Relaxed surfaces of Cu2ZnGeS4 (Pmn21)

Miller indices refer to the conventional cell with roughly a = 7.4 Å, b = 6.5 Å, c = 6.2 Å. A slab's termination, or an adsorbate's site, needn't be the most stable one. Unless it was free, the lattice is the bulk crystal's, which may come from another functional.

A (010) slab with C added as an adsorbate (1 C, 8 Cu, 4 Ge, 16 S and 4 Zn atoms), relaxed in RPBE with the first 20 atoms held:
33
Lattice="6.2994 0 0 0 7.5994 0 0 0 25.249" pbc="T T F"
S 0.803 1.845 5.758
S 0.803 5.754 5.758
Cu 2.942 1.901 6.384
Cu 2.942 5.698 6.384
S 4.075 0 6.83
Ge 0.103 0 6.903
Zn 0.151 3.8 6.979
S 4.003 3.8 7.037
S 0.806 0 9.097
Zn 3.203 0 9.068
S 0.913 3.8 9.244
Ge 3.21 3.8 9.201
Cu 0.022 1.892 10.229
Cu 0.022 5.708 10.229
S 3.993 1.941 10.303
S 3.993 5.659 10.303
S 0.843 1.859 12.446
S 0.843 5.74 12.446
Cu 3.172 1.908 12.52
Cu 3.172 5.691 12.52
Ge 0.045 0.002 13.532
S 4.052 0 13.512
Zn 0.045 3.797 13.684
S 3.952 3.795 13.651
S 0.82 0.018 15.707
Zn 3.36 0.146 15.835
S 0.915 3.781 15.928
Ge 3.282 3.768 15.87
Cu 6.073 5.693 16.357
Cu 6.029 1.88 16.556
C 3.893 1.967 16.707
S 3.925 5.677 16.984
S 4.529 2.106 18.264

A (010) slab with C added as an adsorbate (1 C, 8 Cu, 4 Ge, 16 S and 4 Zn atoms), relaxed in RPBE with the first 20 atoms held:
33
Lattice="6.2994 0 0 0 7.5994 0 0 0 25.249" pbc="T T F"
S 0.803 1.845 5.758
S 0.803 5.754 5.758
Cu 2.942 1.901 6.384
Cu 2.942 5.698 6.384
S 4.075 0 6.83
Ge 0.103 0 6.903
Zn 0.151 3.8 6.979
S 4.003 3.8 7.037
S 0.806 0 9.097
Zn 3.203 0 9.068
S 0.913 3.8 9.244
Ge 3.21 3.8 9.201
Cu 0.022 1.892 10.229
Cu 0.022 5.708 10.229
S 3.993 1.941 10.303
S 3.993 5.659 10.303
S 0.843 1.859 12.446
S 0.843 5.74 12.446
Cu 3.172 1.908 12.52
Cu 3.172 5.691 12.52
Zn 6.214 3.78 13.43
Ge 0.013 0.008 13.585
S 4.011 0.01 13.582
S 3.92 3.826 13.704
S 1.055 3.707 15.525
S 0.751 0.069 15.819
Zn 3.249 0.129 15.874
Ge 4.173 4.031 16.083
Cu 6.165 2.069 16.552
C 6.115 4.185 16.605
Cu 5.889 6.106 17.029
S 3.962 1.985 17.197
S 3.576 5.91 17.311

A (010) slab (8 Cu, 4 Ge, 16 S and 4 Zn atoms), relaxed in RPBE with the first 20 atoms held:
32
Lattice="6.2994 0 0 0 7.5994 0 0 0 25.249" pbc="T T F"
S 0.803 1.845 5.758
S 0.803 5.754 5.758
Cu 2.942 1.901 6.384
Cu 2.942 5.698 6.384
S 4.075 0 6.83
Ge 0.103 0 6.903
Zn 0.151 3.8 6.979
S 4.003 3.8 7.037
S 0.806 0 9.097
Zn 3.203 0 9.068
S 0.913 3.8 9.244
Ge 3.21 3.8 9.201
Cu 0.022 1.892 10.229
Cu 0.022 5.708 10.229
S 3.993 1.941 10.303
S 3.993 5.659 10.303
S 0.843 1.859 12.446
S 0.843 5.74 12.446
Cu 3.172 1.908 12.52
Cu 3.172 5.691 12.52
Ge 0.061 0 13.549
S 4.064 -0.001 13.504
Zn 0.052 3.802 13.681
S 3.955 3.799 13.651
S 0.855 7.594 15.713
Ge 3.252 3.797 15.844
Zn 3.303 7.595 15.77
S 0.925 3.794 15.919
Cu 6.091 1.891 16.364
Cu 6.092 5.697 16.362
S 3.951 1.951 16.99
S 3.953 5.639 16.992

A (010) slab with N added as an adsorbate (8 Cu, 4 Ge, 1 N, 16 S and 4 Zn atoms), relaxed in RPBE with the first 20 atoms held:
33
Lattice="6.2994 0 0 0 7.5994 0 0 0 25.249" pbc="T T F"
S 0.803 1.845 5.758
S 0.803 5.754 5.758
Cu 2.942 1.901 6.384
Cu 2.942 5.698 6.384
S 4.075 0 6.83
Ge 0.103 0 6.903
Zn 0.151 3.8 6.979
S 4.003 3.8 7.037
S 0.806 0 9.097
Zn 3.203 0 9.068
S 0.913 3.8 9.244
Ge 3.21 3.8 9.201
Cu 0.022 1.892 10.229
Cu 0.022 5.708 10.229
S 3.993 1.941 10.303
S 3.993 5.659 10.303
S 0.843 1.859 12.446
S 0.843 5.74 12.446
Cu 3.172 1.908 12.52
Cu 3.172 5.691 12.52
S 3.991 0 13.538
Ge 6.293 0 13.534
Zn 0.195 3.8 13.715
S 4.077 3.799 13.657
N 1.298 3.798 15.373
Ge 3.127 3.8 15.736
S 0.63 0 15.769
Zn 3.137 0.002 15.819
Cu 5.713 1.728 16.59
Cu 5.713 5.87 16.589
S 0.362 3.799 16.787
S 3.552 1.966 17.083
S 3.552 5.634 17.081

A (010) slab with N added as an adsorbate (8 Cu, 4 Ge, 1 N, 16 S and 4 Zn atoms, net moment 1 μB), relaxed in RPBE with the first 20 atoms held:
33
Lattice="6.2994 0 0 0 7.5994 0 0 0 25.249" pbc="T T F"
S 0.803 1.845 5.758
S 0.803 5.754 5.758
Cu 2.942 1.901 6.384
Cu 2.942 5.698 6.384
S 4.075 0 6.83
Ge 0.103 0 6.903
Zn 0.151 3.8 6.979
S 4.003 3.8 7.037
S 0.806 0 9.097
Zn 3.203 0 9.068
S 0.913 3.8 9.244
Ge 3.21 3.8 9.201
Cu 0.022 1.892 10.229
Cu 0.022 5.708 10.229
S 3.993 1.941 10.303
S 3.993 5.659 10.303
S 0.843 1.859 12.446
S 0.843 5.74 12.446
Cu 3.172 1.908 12.52
Cu 3.172 5.691 12.52
S 4.05 0.003 13.54
Ge 0.048 0.004 13.551
Zn 0.032 3.797 13.637
S 3.956 3.786 13.643
S 0.817 7.585 15.739
Zn 3.25 0.035 15.812
S 0.945 3.833 15.843
Ge 3.279 3.71 15.862
Cu 6.066 5.695 16.382
N 3.534 1.934 16.641
Cu 0.161 1.936 16.724
S 3.94 5.597 17.012
S 4.624 1.65 17.902

A (010) slab with N added as an adsorbate (8 Cu, 4 Ge, 1 N, 16 S and 4 Zn atoms), relaxed in RPBE with the first 20 atoms held:
33
Lattice="6.2994 0 0 0 7.5994 0 0 0 25.249" pbc="T T F"
S 0.803 1.845 5.758
S 0.803 5.754 5.758
Cu 2.942 1.901 6.384
Cu 2.942 5.698 6.384
S 4.075 0 6.83
Ge 0.103 0 6.903
Zn 0.151 3.8 6.979
S 4.003 3.8 7.037
S 0.806 0 9.097
Zn 3.203 0 9.068
S 0.913 3.8 9.244
Ge 3.21 3.8 9.201
Cu 0.022 1.892 10.229
Cu 0.022 5.708 10.229
S 3.993 1.941 10.303
S 3.993 5.659 10.303
S 0.843 1.859 12.446
S 0.843 5.74 12.446
Cu 3.172 1.908 12.52
Cu 3.172 5.691 12.52
Zn 6.213 3.81 13.515
Ge 0.067 0.007 13.552
S 4.068 0.016 13.553
S 3.845 3.822 13.758
S 0.963 0.036 15.719
S 0.419 3.469 15.777
Zn 3.453 0.14 15.871
Ge 3.426 4.056 16.097
N 1.633 4.357 16.53
Cu 5.869 1.538 16.583
Cu 0.214 5.697 16.587
S 4.32 5.884 17.121
S 3.813 2.048 17.234

A (010) slab with N added as an adsorbate (8 Cu, 4 Ge, 1 N, 16 S and 4 Zn atoms, net moment 1 μB), relaxed in RPBE with the first 20 atoms held:
33
Lattice="6.2994 0 0 0 7.5994 0 0 0 25.249" pbc="T T F"
S 0.803 1.845 5.758
S 0.803 5.754 5.758
Cu 2.942 1.901 6.384
Cu 2.942 5.698 6.384
S 4.075 0 6.83
Ge 0.103 0 6.903
Zn 0.151 3.8 6.979
S 4.003 3.8 7.037
S 0.806 0 9.097
Zn 3.203 0 9.068
S 0.913 3.8 9.244
Ge 3.21 3.8 9.201
Cu 0.022 1.892 10.229
Cu 0.022 5.708 10.229
S 3.993 1.941 10.303
S 3.993 5.659 10.303
S 0.843 1.859 12.446
S 0.843 5.74 12.446
Cu 3.172 1.908 12.52
Cu 3.172 5.691 12.52
Ge 0.052 7.592 13.477
S 4.073 0.014 13.629
Zn 6.28 3.8 13.694
S 3.876 3.803 13.769
S 1.016 7.469 15.589
Zn 4.076 0.106 16.023
S 0.755 3.822 15.984
Ge 3.123 3.844 15.983
N 6.114 0.183 16.694
Cu 6.052 5.723 16.716
Cu 5.9 2.162 16.942
S 3.81 5.617 17.211
S 3.651 2.09 17.298

A (010) slab with N added as an adsorbate (8 Cu, 4 Ge, 1 N, 16 S and 4 Zn atoms), relaxed in RPBE with the first 20 atoms held:
33
Lattice="6.2994 0 0 0 7.5994 0 0 0 25.249" pbc="T T F"
S 0.803 1.845 5.758
S 0.803 5.754 5.758
Cu 2.942 1.901 6.384
Cu 2.942 5.698 6.384
S 4.075 0 6.83
Ge 0.103 0 6.903
Zn 0.151 3.8 6.979
S 4.003 3.8 7.037
S 0.806 0 9.097
Zn 3.203 0 9.068
S 0.913 3.8 9.244
Ge 3.21 3.8 9.201
Cu 0.022 1.892 10.229
Cu 0.022 5.708 10.229
S 3.993 1.941 10.303
S 3.993 5.659 10.303
S 0.843 1.859 12.446
S 0.843 5.74 12.446
Cu 3.172 1.908 12.52
Cu 3.172 5.691 12.52
Ge 6.267 7.587 13.506
S 3.963 0.018 13.61
Zn 0.096 3.802 13.628
S 4.016 3.83 13.716
S 1.132 3.9 15.843
S 0.302 7.498 15.843
Zn 3.457 0.319 16.033
Ge 3.469 3.947 15.953
N 1.555 0.701 16.466
Cu 6.082 5.44 16.602
Cu 0.21 2.109 16.782
S 4.287 2.247 17.216
S 3.955 5.785 17.164

A (010) slab with O added as an adsorbate (8 Cu, 4 Ge, 1 O, 16 S and 4 Zn atoms), relaxed in RPBE with the first 20 atoms held:
33
Lattice="6.2994 0 0 0 7.5994 0 0 0 25.249" pbc="T T F"
S 0.803 1.845 5.758
S 0.803 5.754 5.758
Cu 2.942 1.901 6.384
Cu 2.942 5.698 6.384
S 4.075 0 6.83
Ge 0.103 0 6.903
Zn 0.151 3.8 6.979
S 4.003 3.8 7.037
S 0.806 0 9.097
Zn 3.203 0 9.068
S 0.913 3.8 9.244
Ge 3.21 3.8 9.201
Cu 0.022 1.892 10.229
Cu 0.022 5.708 10.229
S 3.993 1.941 10.303
S 3.993 5.659 10.303
S 0.843 1.859 12.446
S 0.843 5.74 12.446
Cu 3.172 1.908 12.52
Cu 3.172 5.691 12.52
Ge 0.039 7.595 13.532
S 4.038 0.018 13.552
Zn 0.086 3.795 13.694
S 3.997 3.801 13.651
S 0.796 7.583 15.681
Zn 3.214 7.357 15.762
S 1.032 3.761 15.916
Ge 3.368 3.833 15.876
Cu 6.161 1.904 16.448
Cu 6.171 5.632 16.356
S 4.051 5.613 17.043
O 3.247 0.985 17.316
S 4.197 2.263 17.385

A (010) slab with O added as an adsorbate (8 Cu, 4 Ge, 1 O, 16 S and 4 Zn atoms), relaxed in RPBE with the first 20 atoms held:
33
Lattice="6.2994 0 0 0 7.5994 0 0 0 25.249" pbc="T T F"
S 0.803 1.845 5.758
S 0.803 5.754 5.758
Cu 2.942 1.901 6.384
Cu 2.942 5.698 6.384
S 4.075 0 6.83
Ge 0.103 0 6.903
Zn 0.151 3.8 6.979
S 4.003 3.8 7.037
S 0.806 0 9.097
Zn 3.203 0 9.068
S 0.913 3.8 9.244
Ge 3.21 3.8 9.201
Cu 0.022 1.892 10.229
Cu 0.022 5.708 10.229
S 3.993 1.941 10.303
S 3.993 5.659 10.303
S 0.843 1.859 12.446
S 0.843 5.74 12.446
Cu 3.172 1.908 12.52
Cu 3.172 5.691 12.52
S 4.089 7.586 13.502
Ge 0.089 0.003 13.556
Zn 0 3.806 13.642
S 3.906 3.759 13.749
S 0.961 0.062 15.691
Zn 3.429 7.486 15.777
S 0.775 3.969 15.87
Ge 3.073 3.955 15.907
Cu 6.232 1.978 16.409
Cu 6.018 5.913 16.399
O 3.086 2.599 17.144
S 3.927 5.634 17.111
S 4.308 1.435 17.279

A (010) slab with O added as an adsorbate (8 Cu, 4 Ge, 1 O, 16 S and 4 Zn atoms), relaxed in RPBE with the first 20 atoms held:
33
Lattice="6.2994 0 0 0 7.5994 0 0 0 25.249" pbc="T T F"
S 0.803 1.845 5.758
S 0.803 5.754 5.758
Cu 2.942 1.901 6.384
Cu 2.942 5.698 6.384
S 4.075 0 6.83
Ge 0.103 0 6.903
Zn 0.151 3.8 6.979
S 4.003 3.8 7.037
S 0.806 0 9.097
Zn 3.203 0 9.068
S 0.913 3.8 9.244
Ge 3.21 3.8 9.201
Cu 0.022 1.892 10.229
Cu 0.022 5.708 10.229
S 3.993 1.941 10.303
S 3.993 5.659 10.303
S 0.843 1.859 12.446
S 0.843 5.74 12.446
Cu 3.172 1.908 12.52
Cu 3.172 5.691 12.52
Ge 0.064 0 13.546
S 4.065 0.005 13.527
Zn 0.032 3.797 13.653
S 3.946 3.794 13.662
S 0.863 7.539 15.706
Zn 3.307 7.529 15.786
S 0.88 3.813 15.877
Ge 3.197 3.8 15.863
Cu 6.047 5.701 16.406
Cu 0.221 1.832 16.657
S 3.928 5.612 17.046
S 3.523 1.877 17.263
O 4.972 1.922 17.894

A (010) slab with O added as an adsorbate (8 Cu, 4 Ge, 1 O, 16 S and 4 Zn atoms), relaxed in RPBE with the first 20 atoms held:
33
Lattice="6.2994 0 0 0 7.5994 0 0 0 25.249" pbc="T T F"
S 0.803 1.845 5.758
S 0.803 5.754 5.758
Cu 2.942 1.901 6.384
Cu 2.942 5.698 6.384
S 4.075 0 6.83
Ge 0.103 0 6.903
Zn 0.151 3.8 6.979
S 4.003 3.8 7.037
S 0.806 0 9.097
Zn 3.203 0 9.068
S 0.913 3.8 9.244
Ge 3.21 3.8 9.201
Cu 0.022 1.892 10.229
Cu 0.022 5.708 10.229
S 3.993 1.941 10.303
S 3.993 5.659 10.303
S 0.843 1.859 12.446
S 0.843 5.74 12.446
Cu 3.172 1.908 12.52
Cu 3.172 5.691 12.52
S 4.059 0.005 13.522
Ge 0.058 7.597 13.547
S 3.967 3.797 13.643
Zn 0.055 3.797 13.684
S 0.824 7.575 15.721
Ge 3.251 3.792 15.841
Zn 3.231 7.447 15.761
S 0.918 3.841 15.916
Cu 6.204 1.928 16.438
Cu 6.036 5.708 16.419
S 4.034 1.808 16.97
S 3.912 5.604 17.058
O 3.593 1.847 18.425

A (010) slab with O added as an adsorbate (8 Cu, 4 Ge, 1 O, 16 S and 4 Zn atoms), relaxed in RPBE with the first 20 atoms held:
33
Lattice="6.2994 0 0 0 7.5994 0 0 0 25.249" pbc="T T F"
S 0.803 1.845 5.758
S 0.803 5.754 5.758
Cu 2.942 1.901 6.384
Cu 2.942 5.698 6.384
S 4.075 0 6.83
Ge 0.103 0 6.903
Zn 0.151 3.8 6.979
S 4.003 3.8 7.037
S 0.806 0 9.097
Zn 3.203 0 9.068
S 0.913 3.8 9.244
Ge 3.21 3.8 9.201
Cu 0.022 1.892 10.229
Cu 0.022 5.708 10.229
S 3.993 1.941 10.303
S 3.993 5.659 10.303
S 0.843 1.859 12.446
S 0.843 5.74 12.446
Cu 3.172 1.908 12.52
Cu 3.172 5.691 12.52
Ge 0.023 7.587 13.519
S 4.042 7.599 13.545
Zn 0.005 3.816 13.645
S 3.943 3.791 13.661
S 0.806 7.417 15.671
S 0.865 4.167 15.805
Ge 3.419 3.566 15.924
Zn 3.597 0.18 15.954
O 2.465 1.969 16.052
Cu 0.624 2.01 16.206
Cu 5.805 5.806 16.459
S 4.903 2.009 16.989
S 3.736 5.573 17.135

A (010) slab with CO added as an adsorbate (1 C, 8 Cu, 4 Ge, 1 O, 16 S and 4 Zn atoms), relaxed in RPBE with the first 20 atoms held:
34
Lattice="6.2994 0 0 0 7.5994 0 0 0 25.249" pbc="T T F"
S 0.803 1.845 5.758
S 0.803 5.754 5.758
Cu 2.942 1.901 6.384
Cu 2.942 5.698 6.384
S 4.075 0 6.83
Ge 0.103 0 6.903
Zn 0.151 3.8 6.979
S 4.003 3.8 7.037
S 0.806 0 9.097
Zn 3.203 0 9.068
S 0.913 3.8 9.244
Ge 3.21 3.8 9.201
Cu 0.022 1.892 10.229
Cu 0.022 5.708 10.229
S 3.993 1.941 10.303
S 3.993 5.659 10.303
S 0.843 1.859 12.446
S 0.843 5.74 12.446
Cu 3.172 1.908 12.52
Cu 3.172 5.691 12.52
S 4.066 7.598 13.5
S 3.96 3.804 13.644
Ge 0.063 7.594 13.559
Zn 0.057 3.808 13.67
S 0.839 7.591 15.725
Zn 3.288 0.013 15.753
Ge 3.269 3.823 15.833
S 0.94 3.872 15.891
Cu 6.134 1.951 16.311
S 3.98 1.973 16.956
S 3.973 5.659 16.965
Cu 0.032 5.74 17.052
C 0.588 5.892 18.819
O 0.87 5.932 19.931

A (110) slab (12 Cu, 6 Ge, 24 S and 6 Zn atoms), relaxed in r2SCAN+rVV10:
48
Lattice="6.1499 0 0 0 9.8034 0 0 0 27.8355" pbc="T T F"
S 3.847 0.072 6.956
S 0.82 7.529 7.488
Zn 5.968 9.548 7.654
Cu 2.935 8.068 7.892
S 3.811 3.502 8.157
S 0.894 1.517 8.547
Ge 3.167 1.457 8.588
Cu 5.888 3.384 8.816
S 3.978 6.873 9.433
Ge 0.081 6.937 9.513
Cu 3.174 4.78 9.907
S 0.892 4.894 9.927
Cu 0.007 0.718 10.507
S 3.888 0.736 10.618
S 0.792 8.414 11.045
Zn 3.131 8.351 11.022
Zn 0.079 4.228 12.025
S 3.897 4.215 11.983
S 0.826 2.017 12.261
Cu 3.089 2.095 12.272
Cu 0.022 7.717 13.072
S 3.907 7.708 13.145
Ge 3.146 5.632 13.543
S 0.9 5.691 13.607
S 3.975 1.335 14.228
Ge 0.071 1.394 14.293
S 0.832 9.121 14.69
Cu 3.097 9.112 14.764
Cu 0.014 4.93 15.564
S 3.901 5.008 15.575
Zn 3.154 2.798 15.81
S 0.822 2.811 15.853
S 3.867 8.415 16.791
Zn 0.056 8.478 16.814
S 0.814 6.29 17.218
Cu 3.082 6.307 17.328
S 3.967 2.132 17.909
Cu 0.099 2.246 17.929
Ge 3.156 0.089 18.322
S 0.904 0.153 18.403
Cu 2.813 3.642 19.02
Ge 0.092 5.569 19.248
S 3.969 5.509 19.289
S 0.736 3.524 19.678
Cu 6.01 8.761 19.944
Zn 2.893 7.281 20.182
S 3.895 9.3 20.348
S 0.772 6.954 20.88

A (010) slab (8 Cu, 4 Ge, 16 S and 4 Zn atoms), relaxed in r2SCAN+rVV10:
32
Lattice="6.1499 0 0 0 7.3799 0 0 0 24.9616" pbc="T T F"
S 0.774 1.802 6.984
S 0.774 5.578 6.984
Cu 2.863 1.852 7.633
Cu 2.863 5.528 7.633
Ge 0.098 0 8.114
S 3.98 0 8.057
Zn 0.146 3.69 8.203
S 3.925 3.69 8.264
Zn 3.13 0 10.241
S 0.796 0 10.256
S 0.897 3.69 10.405
Ge 3.14 3.69 10.374
Cu 0.017 1.832 11.366
S 3.904 1.874 11.449
Cu 0.017 5.548 11.366
S 3.904 5.506 11.449
S 0.829 1.816 13.513
S 0.829 5.564 13.513
Cu 3.092 1.858 13.595
Cu 3.092 5.522 13.595
Ge 0.065 0 14.588
S 3.972 0 14.557
Zn 0.055 3.69 14.721
S 3.871 3.69 14.705
S 0.85 0 16.697
Zn 3.221 0 16.759
Ge 3.173 3.69 16.847
S 0.905 3.69 16.904
Cu 5.938 1.838 17.329
Cu 5.938 5.542 17.329
S 3.848 1.888 17.978
S 3.848 5.492 17.978

A (011) slab (12 Cu, 6 Ge, 24 S and 6 Zn atoms), relaxed in r2SCAN+rVV10 with the first 18 atoms held:
48
Lattice="7.3799 0 0 0 8.9143 0 0 0 27.4959" pbc="T T F"
Cu 1.852 5.991 11.522
Cu 5.528 5.991 11.522
S 0 2.129 12.048
Cu 1.838 0.788 12.233
Cu 5.542 0.788 12.233
S 3.69 2.104 12.195
S 0 5.89 12.834
S 3.69 5.742 12.853
Zn 0 3.754 13.723
Ge 3.69 3.704 13.771
S 1.804 8.714 14.298
S 5.576 8.714 14.298
Ge 0 7.387 14.509
Zn 3.69 7.337 14.556
S 1.886 3.43 15.086
S 5.494 3.43 15.086
Cu 1.852 1.32 15.974
Cu 5.528 1.32 15.974
S 0.017 7.106 7.269
S 3.697 6.665 7.804
Cu 1.841 1.547 8.121
Cu 5.873 5.917 8.24
S 3.923 1.38 8.329
S 7.139 1.734 8.322
Cu 1.527 5.912 8.259
Zn 7.378 8.412 9.146
Ge 3.729 8.273 9.306
S 1.809 4.412 9.879
S 5.538 4.448 9.883
Zn 3.698 2.972 10.025
Ge 7.343 3.114 10.043
S 1.887 8.116 10.622
S 5.535 8.1 10.648
S 0.001 6.359 16.499
Cu 5.52 5.038 16.748
S 3.675 6.385 16.671
Cu 1.845 5.009 16.775
S 3.689 1.058 17.224
S 0.007 1.237 17.215
Zn 0.062 8.053 18.191
Ge 3.614 7.985 18.337
Zn 3.551 2.941 18.528
S 5.616 3.836 18.744
S 1.69 4.088 18.861
Ge 0.115 2.418 19.274
Cu 5.617 5.844 19.393
S 1.872 7.829 19.596
S 5.485 7.954 19.584

A (101) slab (12 Cu, 6 Ge, 24 S and 6 Zn atoms), relaxed in r2SCAN+rVV10 with the first 18 atoms held:
48
Lattice="6.4531 0 0 0 9.6065 0 0 0 28.3135" pbc="T T F"
Zn 4.236 1.943 11.794
Zn 2.217 6.746 11.794
S 2.077 1.412 12.432
S 4.376 6.215 12.432
Cu 1.098 3.397 12.942
Cu 5.355 8.201 12.942
S 5.411 2.904 13.588
S 1.042 7.707 13.588
Ge 4.305 4.778 14.157
Ge 2.148 9.581 14.157
S 2.197 4.303 14.726
S 4.257 9.107 14.726
Cu 5.355 1.419 15.295
Cu 1.098 6.222 15.295
S 1.042 0.872 15.898
S 5.411 5.675 15.898
Zn 2.217 2.809 16.519
Zn 4.236 7.612 16.519
S 4.429 0.199 7.511
S 2.146 5.261 7.58
Zn 2.575 1.058 8.244
Cu 5.018 2.027 8.617
S 5.385 6.67 8.702
Cu 1.109 6.91 8.67
S 0.848 2.176 8.905
Ge 2.068 4.105 9.351
Ge 4.462 8.491 9.407
S 4.162 3.458 10.023
S 2.259 8.271 9.97
Cu 1.122 0.571 10.526
Cu 5.355 5.392 10.551
S 1.028 4.831 11.211
S 5.431 9.588 11.151
S 4.358 2.316 17.184
S 2.033 7.097 17.22
Cu 5.181 4.368 17.748
Cu 1.25 9.211 17.812
S 0.938 3.714 18.166
S 5.481 8.724 18.207
Ge 1.982 5.579 18.912
Ge 4.309 0.915 18.972
Cu 0.992 1.904 19.518
S 4.106 5.363 19.539
Cu 5.604 7.05 19.576
S 2.362 0.233 19.696
Zn 5.844 3.946 20.317
S 5.505 1.742 20.705
S 0.679 5.897 20.718

A (120) slab (16 Cu, 8 Ge, 32 S and 8 Zn atoms), relaxed in r2SCAN+rVV10:
64
Lattice="6.1499 0 0 0 16.1089 0 0 0 26.9786" pbc="T T F"
S 0.814 15.501 7.074
S 3.864 1.821 7.273
Cu 2.919 15.946 7.594
Zn 5.969 1.259 7.874
S 0.795 12.178 8.492
S 3.981 14.312 8.66
Ge 0.102 14.258 8.795
Cu 2.887 12.453 9.099
Ge 3.17 2.629 9.25
S 0.897 2.7 9.239
S 3.815 4.706 9.454
Cu 5.902 4.426 10.026
S 0.798 8.785 9.971
Zn 0.145 10.975 10.382
S 3.926 11.012 10.43
Cu 2.892 9.049 10.583
S 0.783 15.24 10.708
Zn 3.125 15.207 10.666
Cu 0.011 1.306 10.833
S 3.89 1.3 10.954
Cu 3.171 5.403 11.503
S 0.894 5.559 11.528
S 4 7.527 11.716
Ge 0.097 7.657 11.756
S 0.9 11.909 12.37
Ge 3.145 11.887 12.355
Cu 0.026 14.001 12.466
S 3.907 13.988 12.539
S 0.832 2.054 12.891
Cu 3.098 2.104 12.945
S 3.905 4.215 13.284
Zn 0.089 4.271 13.31
S 0.83 8.513 13.695
Zn 3.164 8.457 13.669
Cu 0.023 10.624 14.033
S 3.907 10.674 14.088
S 0.832 14.849 14.439
Cu 3.101 14.836 14.513
Ge 0.07 0.841 14.624
S 3.975 0.818 14.608
Ge 3.172 5.071 15.222
S 0.925 5.201 15.263
S 3.969 7.169 15.451
Cu 0.096 7.325 15.476
S 0.815 11.428 16.025
Cu 3.086 11.421 16.146
Zn 0.05 13.63 16.313
S 3.858 13.597 16.271
Cu 5.967 3.679 16.396
S 0.852 1.716 16.549
Zn 3.22 1.753 16.597
S 3.873 3.943 17.008
Cu 2.827 8.302 16.953
S 0.74 8.022 17.524
S 3.972 10.028 17.74
Ge 0.095 10.099 17.729
Cu 5.962 0.275 17.88
Ge 3.177 14.579 18.183
S 0.906 14.525 18.319
S 3.869 0.55 18.487
Zn 2.894 11.469 19.104
Cu 5.994 12.891 19.385
S 0.789 10.907 19.705
S 3.889 13.336 19.904

A (113) slab (24 Cu, 12 Ge, 48 S and 12 Zn atoms), relaxed in r2SCAN+rVV10 with the first 36 atoms held:
96
Lattice="9.8034 0 0 2.94 15.8181 0 0 0 25.3134" pbc="T T F"
Cu 9.142 1.872 10.638
S 8.393 4.017 10.689
Ge 2.884 9.414 10.847
S 4.272 11.165 10.913
S 4.919 2.971 11.057
Zn 5.566 0.716 11.18
Cu 9.167 8.259 11.281
S 10.602 10.038 11.412
S 1.446 1.827 11.516
Cu 5.046 15.461 11.579
Zn 5.707 7.224 11.772
S 7.129 9.045 11.904
S 7.76 0.683 12.023
Ge 11.329 14.344 12.105
Cu 2.131 6.029 12.222
S 3.514 7.85 12.336
Cu 7.834 13.215 12.527
S 7.085 15.359 12.577
Ge 8.44 4.939 12.736
S 9.828 6.689 12.802
S 3.612 14.314 12.946
Zn 4.259 12.058 13.069
Cu 4.919 3.783 13.17
S 6.354 5.562 13.301
S 9.941 13.169 13.405
Cu 10.602 10.985 13.468
Zn 1.459 2.748 13.66
S 2.881 4.569 13.793
S 6.452 12.025 13.911
Ge 7.082 9.868 13.993
Cu 7.687 1.553 14.111
S 9.069 3.375 14.224
Cu 3.586 8.739 14.416
S 2.837 10.883 14.466
Ge 4.192 0.463 14.625
S 5.58 2.214 14.69
S 9.703 4.403 7.126
S 2.841 11.765 7.342
S 6.191 3.279 7.383
S 10.591 11.099 7.59
Ge 8.289 2.943 7.684
Ge 6.991 7.489 7.881
Zn 4.272 10.117 7.953
Cu 4.926 1.663 8.092
S 2.76 2.287 8.113
S 6.463 9.781 8.152
Cu 10.505 9.068 8.364
S 9.012 0.972 8.455
Ge 7.105 13.603 8.53
Zn 1.493 0.514 8.666
S 2.859 8.465 8.812
Cu 10.497 15.269 9.021
S 9.077 7.577 9.107
S 8.344 15.575 9.062
Zn 9.745 5.371 9.238
Cu 3.549 12.664 9.29
Cu 3.702 6.479 9.391
Cu 6.415 4.048 9.546
S 5.035 14.372 9.531
S 5.854 6.317 9.633
Zn 9.926 11.658 9.769
S 2.126 5.162 10.142
S 11.367 13.515 10.051
Ge 2.833 3.035 10.21
Cu 6.427 10.517 10.297
S 7.81 12.335 10.414
S 9.177 9.777 14.801
Zn 9.601 7.422 15.058
Cu 3.6 15.058 15.135
S 2.096 1.081 15.192
S 5.716 8.677 15.314
Cu 6.468 6.47 15.424
S 2.103 7.407 15.633
Zn 10.077 14.079 15.553
S 8.446 0.146 15.708
Ge 2.85 5.296 15.947
S 7.792 14.677 16.076
Cu 6.422 12.694 16.153
Cu 9.185 4.31 16.364
Cu 9.105 11.141 16.534
Ge 2.931 11.914 16.535
S 8.371 6.375 16.571
S 4.366 13.574 16.614
S 4.887 5.493 16.782
Cu 2.697 2.185 17.047
Zn 5.525 3.302 17.048
Cu 2.798 8.75 17.095
Zn 5.699 10.158 17.127
S 1.482 4.12 17.207
S 10.693 12.546 17.178
Cu 4.924 0.438 17.588
Ge 7.367 0.918 17.634
S 7.761 3.096 17.689
S 7.331 11.465 17.783
S 3.619 10.427 18.099
S 4.217 2.181 18.585

A (001) slab (8 Cu, 4 Ge, 16 S and 4 Zn atoms), relaxed in r2SCAN+rVV10 with the first 16 atoms held:
32
Lattice="6.4531 0 0 0 7.3799 0 0 0 24.2447" pbc="T T F"
Cu 5.355 1.838 10.145
Cu 5.355 5.542 10.145
Ge 2.148 0 10.195
Zn 2.217 3.69 10.195
S 4.257 0 10.936
S 1.042 1.804 10.958
S 4.376 3.69 11.025
S 1.042 5.576 10.958
Cu 1.098 1.852 13.22
Cu 1.098 5.528 13.22
Zn 4.236 0 13.27
Ge 4.305 3.69 13.27
S 5.411 1.886 14.033
S 2.197 3.69 14.011
S 5.411 5.494 14.033
S 2.077 0 14.1
Ge 4.264 3.69 6.564
Zn 4.368 0 7.683
Cu 1.047 1.93 7.652
Cu 1.047 5.45 7.652
S 5.342 1.982 7.834
S 5.342 5.398 7.834
S 2.096 0 7.913
S 2.309 3.69 7.854
Ge 2.151 0 16.404
Cu 5.336 1.844 16.409
Cu 5.336 5.536 16.409
Zn 2.27 3.69 16.455
S 4.263 0 17.132
S 1.072 1.796 17.144
S 1.072 5.584 17.144
S 4.405 3.69 17.202
